Relaxed structures: Ia-3d Y3Al5O12(110) on Fm-3m BaF2(110)

1 cell of Y3Al5O12(110) on 4 of BaF2(110), with [1-11] along [1-1-1]; the film is strained by +2.8% and +2.8% in the plane and −1.6% along its normal. The learned potential PET-MAD placed the film on the substrate, for up to three pairs of terminations. DFT then relaxed up to 6 Å on each side of the interface, with the rest of the substrate held and the rest of the film rigid, and the same atoms of each slab alone.

The interface (50 Al, 36 Ba, 72 F, 120 O and 30 Y atoms), relaxed in r2SCAN+rVV10:
308
Lattice="8.7048 6.1552 0 -8.7048 6.1552 0 0 0 53.76" pbc="T T F"
Ba -0.001 0 7.041
F -6.527 4.73 6.953
F -2.175 4.73 6.953
F 2.177 4.73 6.953
F 6.53 4.73 6.953
Ba -4.354 6.155 7.041
Ba -0.001 6.155 7.041
Ba 4.351 6.155 7.041
F -6.528 7.579 6.963
F -2.176 7.579 6.963
F 2.176 7.579 6.963
F 6.529 7.579 6.963
Ba -2.179 3.079 9.018
Ba 2.174 3.079 9.018
Ba -2.179 9.234 9.018
Ba 2.174 9.234 9.018
F 0 1.529 9.098
F -4.354 4.629 9.097
F -0.001 4.629 9.097
F 4.351 4.629 9.097
F -4.352 7.684 9.098
F 0 7.684 9.098
F 4.353 7.684 9.098
F -0.001 10.784 9.097
Ba -0.002 0 11.292
F -2.177 1.545 11.26
F 2.175 1.545 11.26
F -2.175 4.61 11.26
F 2.177 4.61 11.26
Ba -4.354 6.156 11.292
Ba -0.002 6.156 11.292
Ba 4.351 6.156 11.292
F -2.177 7.7 11.26
F 2.175 7.7 11.26
F -2.175 10.765 11.26
F 2.177 10.765 11.26
F 0 1.539 13.458
Ba -2.176 3.078 13.458
Ba 2.176 3.078 13.458
F -4.352 4.616 13.458
F 0 4.616 13.458
F 4.352 4.616 13.458
F -4.352 7.694 13.458
F 0 7.694 13.458
F 4.352 7.694 13.458
Ba -2.176 9.233 13.458
Ba 2.176 9.233 13.458
F 0 10.772 13.458
Ba 0 0 15.634
F -2.176 1.539 15.634
F 2.176 1.539 15.634
F -6.529 4.616 15.634
F -2.176 4.616 15.634
F 2.176 4.616 15.634
F 6.529 4.616 15.634
Ba -4.352 6.155 15.634
Ba 0 6.155 15.634
Ba 4.352 6.155 15.634
F -2.176 7.694 15.634
F 2.176 7.694 15.634
F 0 1.539 17.811
Ba -2.176 3.078 17.811
Ba 2.176 3.078 17.811
F -4.352 4.616 17.811
F 0 4.616 17.811
F 4.352 4.616 17.811
F -4.352 7.694 17.811
F 0 7.694 17.811
F 4.352 7.694 17.811
Ba -2.176 9.233 17.811
Ba 2.176 9.233 17.811
F 0 10.772 17.811
F -6.566 7.573 19.826
F -2.107 4.686 19.918
F 2.154 4.717 19.866
Ba -0.004 6.262 19.988
F 6.534 7.668 19.982
F 2.142 10.749 20.029
Ba -0.046 12.198 20.027
Ba -4.332 6.138 20.061
F -2.164 7.744 20.08
F 2.207 7.747 20.082
F -2.208 10.7 20.13
Ba 4.367 6.162 20.156
Ba 2.053 3.035 21.698
Ba -2.151 3.122 22.018
F -4.314 4.484 22.037
F 0.082 1.507 22.081
F -4.511 7.841 22.114
F 0.084 4.63 22.165
F 0.081 7.64 22.243
F 4.106 4.43 22.273
F 4.393 7.77 22.291
Ba 2.201 9.299 22.278
Ba -2.098 9.139 22.389
F 0.002 10.792 22.366
F -1.658 2.187 24.235
F -2.4 7.061 24.184
Ba 0.522 5.984 24.405
F 6.241 4.802 24.478
Ba -0.069 0.249 24.647
Ba 3.604 2.669 24.648
F 1.874 8.11 24.603
F -6.022 6.425 24.801
Ba 4.749 8.009 25.237
F 1.022 3.182 25.266
F 3.131 5.241 25.364
O -0.922 9.031 25.666
Al -2.119 10.256 26.074
F -1.058 5.44 26.325
Y -2.2 7.324 26.37
O -3.495 9.19 26.403
O 0.844 11.204 26.547
O 3.157 9.62 26.589
O 1.285 6.343 26.936
Y 1.075 8.921 26.882
O 2.723 2.078 26.997
Al 1.076 2.657 27.008
Y -5.825 5.671 27.012
O 6.848 5.424 27.125
Al 2.9 5.722 27.073
O -0.103 1.406 27.232
O -2.931 2.912 27.256
O 4.053 6.966 27.405
O -3.853 6.872 27.751
O -0.747 7.537 27.968
Al -4.523 8.814 28.041
Al -0.169 11.914 27.988
O 0.548 3.95 28.072
O 3.486 4.448 28.145
Al -0.069 5.748 28.09
Al 4.148 8.898 28.093
Y -1.413 2.666 28.746
O 0.017 10.062 28.69
O -4.736 4.532 28.791
O -1.711 5.171 28.923
O -7.144 6.103 28.855
O 2.422 8.476 28.862
Al -3.431 5.684 29.033
Y 5.286 5.85 28.961
O -2.901 9.314 28.953
Al -1.175 8.84 29.094
O 7.498 6.392 29.45
O 5.16 8.147 29.548
O 0.771 6.078 29.708
O -5.347 8.404 29.678
Al -6.669 7.273 30.112
Al 2.048 7.269 30.113
Y 1.995 10.35 30.12
Y 2.033 4.165 30.16
O 0.787 2.286 30.531
O 3.332 6.099 30.502
O -3.441 6.35 30.669
O -1.171 8.188 30.714
O -1.701 3.261 31.127
O 5.773 5.138 31.143
Y -1.256 5.689 31.141
Al 7.456 5.753 31.111
Y -3.38 8.81 31.139
Al -3.379 2.661 31.161
O -6.211 6.088 31.356
O 1.576 8.441 31.366
O -4.629 3.887 31.534
O -0.01 10.663 31.494
O 3.532 3.894 31.999
O 0.536 4.48 32.001
Al -0.142 2.648 32.172
Al -4.495 5.727 32.172
Al 4.209 5.726 32.172
Al -0.143 8.804 32.171
O -0.822 0.817 32.345
O 4.888 7.558 32.343
O -0.297 6.967 32.84
O -4.34 7.563 32.841
O -2.767 5.361 32.999
O -1.871 9.169 32.999
O 1.434 2.05 33.145
O 2.634 6.323 33.144
Al 3.12 2.639 33.197
Y -7.75 5.722 33.21
Al 0.947 5.736 33.197
Y 3.11 8.807 33.209
O -5.537 5.113 33.664
O 0.901 9.416 33.664
O -1.014 3.03 33.845
O 5.08 5.345 33.843
Al -2.318 4.181 34.256
Y -2.318 7.265 34.255
Y 6.387 7.266 34.256
Al -2.323 10.349 34.257
O -3.619 3.029 34.67
O -1.02 11.499 34.669
O 3.164 3.267 34.848
O 0.901 5.108 34.848
Y 0.953 2.652 35.3
Al -5.587 5.736 35.316
Y 3.114 5.721 35.3
Al 0.949 8.794 35.316
O -7.277 6.321 35.367
O 2.639 8.207 35.367
O -1.87 5.365 35.514
O -2.769 9.164 35.513
O -4.339 6.963 35.671
O -0.299 7.566 35.671
O -0.827 1.403 36.167
O 4.892 6.969 36.168
Al -0.143 5.726 36.34
Al -4.495 8.803 36.341
Al 4.209 8.803 36.34
Al -0.143 11.88 36.34
O -5.181 4.481 36.514
O 0.541 10.048 36.514
O 0.014 3.885 37.01
O 4.053 4.488 37.011
O 2.482 2.288 37.167
O 1.584 6.087 37.168
O -2.925 3.243 37.313
O 6.99 5.129 37.313
Al -1.234 2.658 37.365
Y -3.399 5.729 37.38
Al 5.301 5.716 37.366
Y -1.24 8.798 37.381
O -1.188 6.344 37.833
O -3.45 8.186 37.833
O -7.972 6.108 38.011
O 3.334 8.423 38.012
Y 2.033 4.188 38.425
Al -6.67 7.259 38.424
Al 2.033 7.271 38.424
Y 2.032 10.344 38.424
O -5.368 6.107 38.837
O 0.729 8.422 38.839
O -1.185 2.036 39.017
O 5.253 6.338 39.018
Y -3.399 2.645 39.47
O -2.92 5.128 39.536
Al -1.233 5.717 39.484
Y 7.465 5.729 39.47
Al -3.405 8.813 39.484
O -1.718 9.401 39.536
O 1.586 2.284 39.682
O 2.483 6.091 39.682
O 4.056 3.89 39.84
O 0.011 4.486 39.839
O -5.173 3.894 40.337
O 0.536 10.635 40.338
Al -0.143 2.649 40.509
Al -4.496 5.726 40.509
Al 4.209 5.727 40.51
Al -0.142 8.803 40.509
O -0.822 6.972 40.682
O -3.817 7.558 40.68
O -0.297 0.812 41.178
O 4.365 7.563 41.179
O -1.871 3.014 41.336
O 5.937 5.361 41.337
Al -7.769 5.745 41.524
O -6.085 6.345 41.511
O 1.437 8.148 41.531
Y 3.096 2.643 41.59
Y 0.955 5.676 41.607
Al 3.122 8.796 41.562
O 0.908 3.303 42.013
O 3.15 5.096 42.054
O -0.968 9.241 42.108
O -3.596 5.368 42.161
Al -2.324 4.206 42.546
Y -2.271 7.243 42.459
Y 6.357 7.261 42.615
Al -2.239 10.37 42.582
O -3.466 9.136 42.94
O -0.973 5.294 42.961
O 3.144 9.477 43.19
O 0.822 11.281 43.169
Y 0.849 9.036 43.551
O 2.572 2.085 43.741
Al 0.902 2.735 43.728
Y -5.798 5.939 43.744
O -2.862 3.091 43.815
O 6.908 5.359 43.843
Al 3.294 5.547 43.771
O -0.377 1.501 43.96
O 4.38 6.948 44.013
O -0.795 7.483 44.136
O 1.62 6.159 44.194
O -3.882 6.996 44.468
Al -0.275 5.65 44.737
Al 4.149 8.773 44.658
Al -3.977 8.886 44.673
O 4.064 4.368 44.828
Al 8.388 5.977 44.768
O 0.328 3.895 44.919
Al -3.398 5.641 45.421
O 2.388 8.567 45.426
O -4.81 4.646 45.52
O -7.311 5.922 45.488
Y -1.491 2.674 45.66
O -1.82 5.122 45.683
Al -1.013 8.253 45.746
O -0.009 9.73 45.65
Al 1.903 6.901 45.939
O -2.663 8.779 45.906
Y 5.176 6.082 46.019
O 5.166 8.331 46.108
O 7.399 6.639 46.155
O 0.159 6.918 46.317
Y 1.868 10.352 46.503
O 3.187 6.224 46.797

The strained slab of Ia-3d Y3Al5O12(110) alone (50 Al, 120 O and 30 Y atoms), relaxed in r2SCAN+rVV10:
200
Lattice="8.7048 6.1552 0 -8.7048 6.1552 0 0 0 34.56" pbc="T T F"
O -0.985 9.09 6.722
Y -2.228 7.364 7.36
O -3.495 9.153 7.421
Al -2.109 10.22 7.377
O 3.035 9.708 7.627
O 0.785 11.296 7.681
O 2.716 2.031 8.031
O 1.26 6.324 7.952
Y 1.003 9.091 7.951
Y -5.894 5.72 8.167
O 6.752 5.472 8.272
Al 2.899 6.005 8.316
O -0.241 1.553 8.442
Al 1.145 2.531 8.435
O 4.144 7.157 8.409
O -3.745 6.654 8.631
O -3.046 3.744 8.789
O -0.778 7.503 8.939
Al -4.555 8.93 8.976
Al 4.054 8.995 9.007
Al -0.238 12.048 9.007
O 3.526 4.574 9.109
O 0.658 4.003 9.207
Al 0.08 5.827 9.288
O -0.04 10.026 9.768
Y -1.428 2.796 9.927
O -5.032 4.641 9.918
Al -3.361 5.344 9.859
O -7.254 6.22 9.945
O 2.388 8.464 9.899
O -2.918 9.245 9.945
O -1.492 5.244 10.018
Y 5.306 5.965 10.038
Al -1.203 8.777 10.136
O 7.474 6.422 10.55
O 5.172 8.169 10.587
O -5.378 8.469 10.66
O 0.867 6.155 10.837
Al -6.661 7.305 11.2
Al 2.119 7.336 11.221
Y 1.918 10.386 11.171
Y 2.041 4.21 11.291
O 0.785 2.328 11.592
O 3.375 6.127 11.565
O -3.442 6.205 11.608
O -1.192 8.164 11.766
Y -3.402 8.783 12.143
Al -3.406 2.664 12.217
O -1.721 3.271 12.201
O 5.761 5.108 12.196
Y -1.314 5.725 12.212
Al 7.439 5.74 12.18
O -6.226 6.116 12.433
O 1.584 8.474 12.447
O -4.646 3.874 12.61
O -0.034 10.657 12.569
O 3.531 3.894 13.054
O 0.535 4.479 13.056
Al -0.143 2.647 13.227
Al -4.496 5.726 13.227
Al 4.208 5.725 13.227
Al -0.144 8.803 13.226
O -0.823 0.816 13.4
O 4.887 7.557 13.398
O -0.298 6.966 13.895
O -4.341 7.562 13.896
O -2.768 5.361 14.055
O -1.872 9.169 14.054
O 1.433 2.049 14.2
O 2.633 6.323 14.2
Al 3.119 2.638 14.252
Y -7.751 5.721 14.265
Al 0.946 5.735 14.252
Y 3.109 8.806 14.265
O -5.538 5.112 14.719
O 0.899 9.416 14.719
O -1.015 3.029 14.9
O 5.079 5.345 14.898
Al -2.319 4.18 15.311
Y -2.319 7.264 15.31
Y 6.386 7.265 15.311
Al -2.324 10.348 15.312
O -3.62 3.029 15.725
O -1.021 11.498 15.724
O 3.163 3.266 15.903
O 0.9 5.107 15.903
Y 0.952 2.651 16.355
Al -5.588 5.735 16.371
Y 3.113 5.721 16.355
O -7.278 6.32 16.422
O 2.638 8.207 16.422
Al 0.948 8.793 16.371
O -1.871 5.364 16.569
O -2.77 9.163 16.568
O -4.34 6.963 16.726
O -0.3 7.565 16.727
O -0.828 1.402 17.222
O 4.891 6.968 17.223
Al -0.144 5.725 17.396
Al -4.496 8.802 17.396
Al 4.208 8.802 17.395
Al -0.144 11.879 17.395
O -5.182 4.48 17.569
O 0.54 10.047 17.569
O 0.013 3.885 18.066
O 4.052 4.487 18.066
O 2.481 2.287 18.223
O 1.583 6.086 18.223
Al -1.236 2.657 18.42
O -2.926 3.243 18.369
O 6.989 5.128 18.369
Y -3.4 5.728 18.435
Al 5.3 5.715 18.421
Y -1.241 8.798 18.436
O -1.188 6.343 18.888
O -3.451 8.185 18.888
O -7.973 6.107 19.066
O 3.333 8.422 19.067
Y 2.032 4.188 19.48
Al -6.671 7.258 19.48
Al 2.032 7.271 19.479
Y 2.031 10.343 19.479
O -5.369 6.106 19.892
O 0.728 8.421 19.894
O -1.186 2.035 20.072
O 5.253 6.337 20.073
Y -3.4 2.644 20.525
Al -1.234 5.716 20.54
Y 7.464 5.728 20.525
Al -3.406 8.813 20.539
O -2.921 5.127 20.591
O -1.719 9.401 20.592
O 1.585 2.283 20.737
O 2.482 6.091 20.737
O 4.055 3.889 20.895
O 0.01 4.485 20.895
O -5.174 3.894 21.392
O 0.535 10.634 21.393
Al -0.144 2.648 21.564
Al -4.497 5.725 21.565
Al 4.208 5.726 21.565
Al -0.143 8.802 21.565
O -0.823 6.971 21.738
O -3.818 7.557 21.736
O -0.298 0.811 22.233
O 4.364 7.562 22.234
O -1.872 3.013 22.392
O 5.936 5.361 22.392
Y 3.095 2.642 22.645
Al -7.77 5.745 22.579
O -6.086 6.344 22.566
O 1.437 8.147 22.586
Al 3.121 8.795 22.617
Y 0.954 5.675 22.662
O 0.907 3.302 23.068
O 3.149 5.096 23.109
O -3.597 5.367 23.216
O -0.969 9.24 23.163
Y -2.272 7.242 23.514
Al -2.325 4.205 23.601
Al -2.24 10.369 23.637
Y 6.356 7.26 23.671
O -0.974 5.293 24.016
O -3.467 9.135 23.995
O 3.143 9.477 24.245
O 0.821 11.28 24.224
Y 0.848 9.035 24.606
O 2.571 2.084 24.796
Al 0.901 2.734 24.783
Al 3.293 5.546 24.826
Y -5.799 5.939 24.8
O -2.863 3.091 24.871
O 6.907 5.358 24.898
O -0.378 1.501 25.015
O 4.379 6.947 25.068
O 1.619 6.158 25.25
O -0.796 7.482 25.191
O -3.883 6.995 25.523
Al 4.147 8.772 25.713
Al -3.978 8.885 25.728
Al -0.276 5.649 25.792
Al 8.387 5.976 25.824
O 4.063 4.367 25.883
O 0.328 3.894 25.974
Al -3.399 5.64 26.476
O -7.312 5.921 26.543
O 2.387 8.566 26.482
O -4.811 4.645 26.576
Y -1.492 2.673 26.715
O -1.821 5.122 26.738
O -0.01 9.729 26.706
Al -1.014 8.252 26.802
Al 1.902 6.9 26.994
O -2.664 8.778 26.961
Y 5.175 6.081 27.074
O 7.398 6.638 27.21
O 5.165 8.33 27.163
O 0.158 6.917 27.372
Y 1.867 10.351 27.558
O 3.186 6.223 27.853
